Relaxed surfaces of SrPr2Al2O7 (I4/mmm)

Miller indices refer to the conventional cell with roughly a = 3.8 Å, c = 20.1 Å. A slab's termination, or an adsorbate's site, needn't be the most stable one. Unless it was free, the lattice is the bulk crystal's, which may come from another functional.

A (001) slab (4 Al, 14 O, 4 Pr and 2 Sr atoms), relaxed in r2SCAN+rVV10:
24
Lattice="3.7246 0 0 0 3.7246 0 0 0 33.8952" pbc="T T F"
O 0 0 7.847
Pr 1.862 1.862 8.21
O 1.862 0 9.827
O 0 1.862 9.827
Al 0 0 9.988
O 0 0 11.851
Sr 1.862 1.862 11.869
Al 0 0 13.692
O 1.862 0 13.895
O 0 1.862 13.895
Pr 1.862 1.862 15.53
O 0 0 15.952
O 1.862 1.862 17.943
Pr 0 0 18.365
O 1.862 0 20
O 0 1.862 20
Al 1.862 1.862 20.203
Sr 0 0 22.026
O 1.862 1.862 22.044
Al 1.862 1.862 23.907
O 1.862 0 24.068
O 0 1.862 24.068
Pr 0 0 25.685
O 1.862 1.862 26.049

A (101) slab (12 Al, 42 O, 12 Pr and 6 Sr atoms), relaxed in r2SCAN+rVV10:
72
Lattice="7.4492 0 0 -1.8623 10.3339 0 0 0 26.5508" pbc="T T F"
Sr -0.008 10.164 7.929
O 0.128 1.93 8.103
O 3.611 1.892 8.104
Pr 5.587 3.15 8.5
Pr 1.88 3.377 8.71
O -0.094 7.752 8.925
O 1.842 5.731 9.107
O 3.776 7.656 9.133
O 5.592 5.285 9.225
Al 1.895 7.72 9.318
Al 5.553 7.945 9.362
O 1.808 9.603 9.428
O 5.621 9.723 9.482
Al 3.748 1.072 9.874
Al -0.008 1.165 9.916
O 1.878 1.276 9.977
O 5.58 1.387 9.983
O 0.092 3.309 10.433
O 3.625 3.35 10.447
Pr -0.037 5.724 10.713
Pr 3.763 5.729 10.732
O 1.821 7.426 11.089
O 5.623 7.415 11.072
Sr 3.702 9.347 11.399
Sr 0.018 9.344 11.477
O -0.009 0.949 11.781
O 3.741 0.912 11.76
Pr 5.577 2.601 12.147
Pr 1.875 2.583 12.153
O 1.853 5 12.607
O 5.593 4.993 12.575
O -0.005 6.989 12.906
O 3.726 7.009 12.888
Al 1.85 7.187 12.942
Al 5.595 7.196 12.957
O 1.862 8.991 13.275
O 5.587 8.991 13.275
Al -0.009 0.453 13.594
Al 3.737 0.462 13.609
O 5.592 0.66 13.645
O 1.861 0.64 13.663
O 3.734 2.649 13.944
O -0.006 2.656 13.975
Pr 0.01 5.048 14.403
Pr 3.712 5.066 14.398
O 1.846 6.737 14.791
O 5.596 6.7 14.77
Sr 3.706 8.639 15.074
Sr 0.023 8.636 15.152
O -0.036 0.234 15.478
O 3.766 0.223 15.462
Pr 1.824 1.92 15.819
Pr 5.624 1.925 15.838
O 1.962 4.299 16.104
O 5.495 4.34 16.118
O 0.007 6.262 16.568
O 3.709 6.373 16.574
Al 5.595 6.484 16.635
Al 1.839 6.577 16.677
O 5.553 8.26 17.069
O 1.917 8.38 17.123
Al 5.621 10.037 17.188
Al 1.829 10.263 17.233
O -0.005 2.364 17.326
O 3.745 1.918 17.444
O -0.051 10.327 17.417
O 3.819 10.231 17.626
Pr 3.707 4.272 17.841
Pr 0 4.499 18.051
O 5.459 5.719 18.448
O 1.976 5.757 18.446
Sr 3.733 7.819 18.622

A (100) slab (12 Al, 42 O, 12 Pr and 6 Sr atoms), relaxed in r2SCAN+rVV10:
72
Lattice="3.7246 0 0 0 20.3293 0 0 0 24.8715" pbc="T T F"
O 1.862 2.114 7.592
O 1.862 18.215 7.592
O 0 0 7.688
O 1.862 8.152 7.688
O 1.862 12.177 7.688
Al 0 1.756 7.761
Al 0 18.574 7.761
Pr 0 6.606 7.946
Pr 0 13.723 7.946
Sr 0 10.165 7.957
O 0 4.401 8.123
O 0 15.928 8.123
Sr 1.862 0 9.504
O 0 2.016 9.549
Pr 1.862 3.735 9.482
Pr 1.862 16.594 9.482
O 0 18.313 9.549
O 1.862 10.165 9.636
O 1.862 6.273 9.674
O 0 8.218 9.696
Al 1.862 8.315 9.731
Al 1.862 12.014 9.731
O 0 12.111 9.696
O 1.862 14.057 9.674
O 0 0 11.402
Al 0 1.839 11.396
O 1.862 2.052 11.405
O 1.862 18.277 11.405
Al 0 18.49 11.396
O 0 4.11 11.53
O 0 16.219 11.53
Pr 0 6.513 11.619
O 1.862 8.187 11.587
Sr 0 10.165 11.646
O 1.862 12.142 11.587
Pr 0 13.817 11.619
Sr 1.862 0 13.226
O 0 1.977 13.284
Pr 1.862 3.652 13.252
O 1.862 6.054 13.341
O 1.862 14.275 13.341
Pr 1.862 16.677 13.252
O 0 18.352 13.284
O 0 8.112 13.467
Al 1.862 8.326 13.475
O 1.862 10.165 13.47
Al 1.862 12.004 13.475
O 0 12.217 13.467
Al 0 1.849 15.14
Al 0 18.48 15.14
O 0 0 15.236
O 1.862 1.947 15.176
O 0 3.892 15.197
O 0 16.437 15.197
O 1.862 18.383 15.176
O 1.862 8.148 15.323
O 1.862 12.181 15.323
Pr 0 6.43 15.39
Sr 0 10.165 15.367
Pr 0 13.9 15.39
O 1.862 5.763 16.749
O 1.862 14.566 16.749
Sr 1.862 0 16.914
Pr 1.862 3.558 16.926
Pr 1.862 16.771 16.926
Al 1.862 8.409 17.111
Al 1.862 11.921 17.111
O 0 2.012 17.183
O 1.862 10.165 17.184
O 0 18.317 17.183
O 0 8.05 17.279
O 0 12.279 17.279

A (001) slab (6 Al, 21 O, 6 Pr and 3 Sr atoms), relaxed in r2SCAN+rVV10 with the first 14 atoms held:
36
Lattice="3.7246 0 0 0 3.7246 0 0 0 44.0598" pbc="T T F"
O 0 0 15.95
O 1.862 1.862 17.945
Pr 0 0 18.363
O 1.862 0 19.992
O 0 1.862 19.992
Al 1.862 1.862 20.188
Sr 0 0 22.03
O 1.862 1.862 22.03
Al 1.862 1.862 23.872
O 1.862 0 24.068
O 0 1.862 24.068
Pr 0 0 25.697
O 1.862 1.862 26.115
O 0 0 28.109
O 0 0 7.847
Pr 1.862 1.862 8.21
O 1.862 0 9.827
O 0 1.862 9.827
Al 0 0 9.988
O 0 0 11.851
Sr 1.862 1.862 11.869
Al 0 0 13.692
O 1.862 0 13.895
O 0 1.862 13.895
Pr 1.862 1.862 15.53
Pr 1.862 1.862 28.53
O 1.862 0 30.165
O 0 1.862 30.165
Al 0 0 30.368
O 0 0 32.209
Sr 1.862 1.862 32.191
Al 0 0 34.072
O 1.862 0 34.232
O 0 1.862 34.232
Pr 1.862 1.862 35.85
O 0 0 36.213
